Relaxed surfaces of Mg3Sr2Se5 (R-3m)

Miller indices refer to the conventional cell with roughly a = 4.1 Å, c = 50.2 Å. A slab's termination, or an adsorbate's site, needn't be the most stable one. Unless it was free, the lattice is the bulk crystal's, which may come from another functional.

A (1 0 -1 10) slab (12 Mg, 20 Se and 8 Sr atoms), relaxed in r2SCAN+rVV10 with the first 20 atoms held:
40
Lattice="4.0778 0 0 0 20.4467 0 0 0 24.4476" pbc="T T F"
Se 2.039 6.407 10.588
Sr 0 4.149 10.738
Mg 0 8.291 10.701
Se 2.039 18.556 10.671
Mg 0 0 10.78
Se 2.039 10.223 10.78
Sr 0 16.298 10.822
Se 2.039 1.89 10.889
Mg 0 12.156 10.859
Se 2.039 14.039 10.973
Se 0 8.441 13.475
Se 0 0.143 13.559
Sr 2.039 6.182 13.626
Mg 2.039 10.324 13.589
Mg 2.039 2.033 13.668
Se 0 12.257 13.668
Mg 2.039 14.189 13.746
Sr 2.039 18.331 13.709
Se 0 3.924 13.776
Se 0 16.072 13.86
Se 0 4.411 7.647
Se 0 16.528 7.734
Sr 2.039 2.07 7.781
Se 0 8.255 7.94
Sr 2.039 14.217 7.864
Se 0 20.264 7.903
Mg 2.039 6.291 8.005
Se 0 11.985 7.995
Mg 2.039 18.402 8.068
Mg 2.039 10.159 8.184
Mg 0 12.321 16.264
Mg 0 4.078 16.379
Mg 0 16.189 16.443
Se 2.039 2.216 16.544
Se 2.039 10.495 16.453
Se 2.039 14.225 16.507
Sr 0 8.263 16.584
Se 2.039 5.952 16.713
Sr 0 20.41 16.667
Se 2.039 18.069 16.801

A (10-17) slab (24 Mg, 40 Se and 16 Sr atoms), relaxed in r2SCAN+rVV10:
80
Lattice="8.1557 0 0 -2.0389 18.6385 0 0 0 28.0706" pbc="T T F"
Se 2.039 4.236 7.831
Se 6.117 7.396 8.287
Mg 0.3 5.97 8.516
Mg 3.778 5.97 8.516
Se 2.039 7.874 8.564
Sr -0.068 9.907 8.554
Sr 4.146 9.906 8.554
Se 2.04 12.142 8.758
Se 6.116 12.168 8.83
Mg 0.013 13.944 9.492
Mg 4.064 13.946 9.49
Se 2.027 15.766 9.535
Se 6.128 15.762 9.53
Sr -0.001 18.04 9.73
Sr 4.078 17.982 9.749
Se -0.061 1.644 10.042
Se 4.138 1.643 10.044
Mg 2.039 3.396 10.301
Mg 6.116 3.366 10.812
Se -0.08 5.399 11.015
Se 4.158 5.399 11.015
Mg 6.117 7.279 11.167
Mg 2.039 7.395 11.323
Se -0.042 9.177 11.553
Se 4.12 9.176 11.553
Sr 2.039 11.421 11.73
Sr 6.116 11.437 11.849
Se 0.008 13.673 12.114
Se 4.069 13.675 12.11
Mg 6.12 15.565 12.335
Mg 2.036 15.566 12.361
Se -0.003 17.35 12.751
Se 4.081 17.341 12.771
Sr 0.006 0.958 12.998
Sr 4.072 0.954 12.999
Se 2.04 3.22 13.248
Se 6.116 3.208 13.417
Mg 0.046 5.068 13.733
Mg 4.033 5.068 13.733
Se 2.039 6.986 13.998
Se 6.117 6.968 14.072
Mg -0.046 8.887 14.337
Mg 4.123 8.887 14.338
Se 2.04 10.746 14.654
Se 6.116 10.735 14.823
Sr -0.006 12.996 15.073
Sr 4.084 13 15.071
Se 6.12 15.243 15.32
Se 2.036 15.252 15.3
Mg -0.003 17.028 15.736
Mg 4.081 17.027 15.71
Se -0.008 0.281 15.957
Se 4.086 0.279 15.961
Sr 2.04 2.517 16.221
Sr 6.117 2.534 16.341
Se 0.042 4.778 16.518
Se 4.036 4.778 16.518
Mg 6.117 6.559 16.748
Mg 2.039 6.676 16.904
Se 0.08 8.555 17.055
Se 3.997 8.555 17.055
Mg 2.04 10.589 17.259
Mg 6.117 10.558 17.769
Se 0.061 12.31 18.028
Se 4.018 12.312 18.026
Sr 2.038 14.611 18.321
Sr 6.118 14.553 18.341
Se -0.011 16.831 18.541
Se 4.09 16.827 18.535
Mg 4.092 0.009 18.581
Mg 8.143 0.011 18.579
Se 2.04 1.786 19.241
Se 6.116 1.813 19.313
Sr 0.068 4.047 19.517
Sr 4.01 4.048 19.517
Se 6.117 6.08 19.507
Mg -0.3 7.985 19.554
Mg 4.378 7.984 19.555
Se 2.039 6.559 19.784
Se 6.117 9.719 20.239
